Relaxed surfaces of ThNiRhGa2 (P4/nmm)

Miller indices refer to the conventional cell with roughly a = 4.2 Å, c = 9.7 Å. A slab's termination, or an adsorbate's site, needn't be the most stable one. Unless it was free, the lattice is the bulk crystal's, which may come from another functional.

A (112) slab with H added as an adsorbate (12 Ga, 1 H, 6 Ni, 6 Rh and 6 Th atoms), relaxed in r2SCAN with the first 18 atoms held:
31
Lattice="5.9826 0 0 0 11.4328 0 0 0 21.9945" pbc="T T F"
Ga 0 10.402 6.417
Ni 0 4.34 7.247
Rh 1.458 8.58 7.196
Rh 4.525 8.58 7.196
Ga 1.613 2.662 7.359
Ga 4.369 2.662 7.359
Th 2.991 5.773 7.424
Th 2.991 11.132 7.354
Ga 0 6.616 7.59
Ni 0 0.947 7.689
Ga 2.991 8.624 9.115
Ni 2.991 2.73 9.362
Th 0 9.492 9.591
Ga 1.334 1.02 9.747
Ga 4.649 1.02 9.747
Rh 1.453 6.737 9.747
Rh 4.53 6.737 9.747
Th 0 3.981 9.903
Ni 2.991 10.732 10.168
Ga 2.991 4.872 10.391
Ni 0 1.193 11.802
Ga 0 6.89 11.902
Th 2.991 7.84 12.047
Th 2.991 2.319 12.112
Ga 1.574 10.867 12.138
Ga 4.409 10.867 12.138
Ni 0 9.15 12.266
Rh 1.491 4.965 12.373
Rh 4.491 4.965 12.373
Ga 0 3.148 13.093
H 2.991 4.581 13.288

A (112) slab with CH3 added as an adsorbate (1 C, 12 Ga, 3 H, 6 Ni, 6 Rh and 6 Th atoms), relaxed in r2SCAN with the first 18 atoms held:
34
Lattice="5.9826 0 0 0 11.4328 0 0 0 21.9945" pbc="T T F"
Ga 0 10.402 6.417
Ni 0 4.34 7.247
Rh 1.458 8.58 7.196
Rh 4.525 8.58 7.196
Ga 1.613 2.662 7.359
Ga 4.369 2.662 7.359
Th 2.991 5.773 7.424
Th 2.991 11.132 7.354
Ga 0 6.616 7.59
Ni 0 0.947 7.689
Ga 2.991 8.624 9.115
Ni 2.991 2.73 9.362
Th 0 9.492 9.591
Ga 1.334 1.02 9.747
Ga 4.649 1.02 9.747
Rh 1.453 6.737 9.747
Rh 4.53 6.737 9.747
Th 0 3.981 9.903
Ni 2.977 10.68 10.305
Ga 2.991 4.869 10.365
Ni 0.036 1.303 11.794
Ga 0.042 6.928 11.84
Th 2.937 2.396 12.145
Th 3.037 7.851 12.131
Ga 1.373 10.782 12.12
Ga 4.497 10.979 12.096
Rh 1.485 4.98 12.299
Rh 4.502 5.011 12.277
Ni 5.727 9.085 12.731
Ga 5.946 3.241 13.125
C 4.464 8.586 14.231
H 3.532 9.154 14.426
H 4.261 7.519 14.456
H 5.156 8.907 15.017

A (112) slab (12 Ga, 6 Ni, 6 Rh and 6 Th atoms), relaxed in r2SCAN with the first 18 atoms held:
30
Lattice="5.9826 0 0 0 11.4328 0 0 0 21.9945" pbc="T T F"
Ga 0 10.402 6.417
Ni 0 4.34 7.247
Rh 1.458 8.58 7.196
Rh 4.525 8.58 7.196
Ga 1.613 2.662 7.359
Ga 4.369 2.662 7.359
Th 2.991 5.773 7.424
Th 2.991 11.132 7.354
Ga 0 6.616 7.59
Ni 0 0.947 7.689
Ga 2.991 8.624 9.115
Ni 2.991 2.73 9.362
Th 0 9.492 9.591
Ga 1.334 1.02 9.747
Ga 4.649 1.02 9.747
Rh 1.453 6.737 9.747
Rh 4.53 6.737 9.747
Th 0 3.981 9.903
Ni 2.992 10.744 10.133
Ga 2.991 4.85 10.38
Ni 5.981 1.098 11.805
Ga 5.982 6.856 11.902
Th 2.993 2.337 12.14
Th 2.99 7.71 12.067
Ga 1.606 10.809 12.128
Ga 4.376 10.808 12.131
Ni 0.001 9.128 12.248
Rh 1.458 4.892 12.302
Rh 4.523 4.89 12.301
Ga 0.001 3.073 13.083
